Relaxed structures from a DFT study of gaseous Al(C5Me5)Me; name: methyl(pentamethylcyclopentadienyl)aluminium

They can include metastable forms and fragments. An ion may have rearranged or come apart. Learned potentials proposed many of the starting structures.

The neutral form of Al(C5Me5)Me (1 Al, 11 C and 18 H atoms, doublet), relaxed in ωB97X-D3(BJ):
30
pbc="F F F"
Al 0.75 -1.18 -0.392
C -2.582 -0.964 -0.334
C -1.281 -0.322 0.065
C -0.537 0.624 -0.708
C -0.888 1.111 -2.085
C 0.602 1.011 0.052
C 1.654 1.997 -0.379
C 0.536 0.342 1.321
C 1.52 0.49 2.448
C -0.639 -0.454 1.338
C -1.095 -1.345 2.456
H -3.438 -0.332 -0.04
H -2.713 -1.943 0.148
H -2.644 -1.117 -1.422
H -1.507 2.022 -2.032
H 0.011 1.351 -2.67
H -1.457 0.357 -2.648
H 1.363 3.027 -0.114
H 1.811 1.968 -1.468
H 2.622 1.793 0.101
H 1.192 1.27 3.155
H 2.516 0.776 2.079
H 1.632 -0.448 3.012
H -1.515 -2.287 2.073
H -0.262 -1.604 3.126
H -1.873 -0.855 3.064
C 1.457 -1.305 -2.258
H 0.622 -1.403 -2.975
H 2.028 -0.399 -2.528
H 2.116 -2.178 -2.383

The cation of Al(C5Me5)Me (1 Al, 11 C and 18 H atoms, charge +1, singlet), relaxed in ωB97X-D3(BJ):
30
pbc="F F F"
Al 0.61 -0.61 -0.834
C -2.602 -0.938 -0.371
C -1.298 -0.293 0.009
C -0.78 0.945 -0.518
C -1.45 1.817 -1.544
C 0.453 1.24 0.168
C 1.294 2.472 -0.02
C 0.698 0.185 1.119
C 1.838 0.125 2.098
C -0.384 -0.763 1.02
C -0.57 -1.983 1.879
H -3.407 -0.551 0.273
H -2.571 -2.029 -0.244
H -2.877 -0.721 -1.413
H -2.117 2.535 -1.04
H -0.721 2.397 -2.127
H -2.062 1.231 -2.243
H 0.942 3.266 0.656
H 1.23 2.859 -1.047
H 2.352 2.286 0.211
H 1.553 0.643 3.027
H 2.739 0.616 1.707
H 2.097 -0.91 2.361
H -1.131 -2.77 1.357
H 0.39 -2.405 2.205
H -1.139 -1.715 2.784
C 1.581 -1.584 -2.166
H 0.896 -1.981 -2.931
H 2.315 -0.932 -2.664
H 2.12 -2.429 -1.712

The anion of Al(C5Me5)Me (1 Al, 11 C and 18 H atoms, charge -1, singlet), relaxed in ωB97X-D3(BJ):
30
pbc="F F F"
Al 0.592 -1.198 -1.465
C -0.167 2.13 -1.183
C -0.211 0.906 -0.306
C 0.859 0.423 0.52
C 2.23 1.039 0.624
C 0.324 -0.605 1.357
C 1.086 -1.443 2.35
C -1.045 -0.761 1.051
C -1.937 -1.847 1.588
C -1.377 0.145 0.009
C -2.742 0.311 -0.608
H -0.517 3.032 -0.644
H -0.801 2.018 -2.078
H 0.853 2.335 -1.539
H 2.259 1.876 1.35
H 2.984 0.302 0.949
H 2.57 1.438 -0.344
H 0.682 -1.336 3.374
H 2.149 -1.158 2.388
H 1.045 -2.516 2.091
H -2.999 -1.549 1.573
H -1.684 -2.1 2.632
H -1.846 -2.777 0.993
H -2.687 0.852 -1.566
H -3.215 -0.664 -0.813
H -3.43 0.879 0.048
C 1.613 -0.08 -2.861
H 0.91 0.522 -3.471
H 2.384 0.61 -2.466
H 2.118 -0.784 -3.553
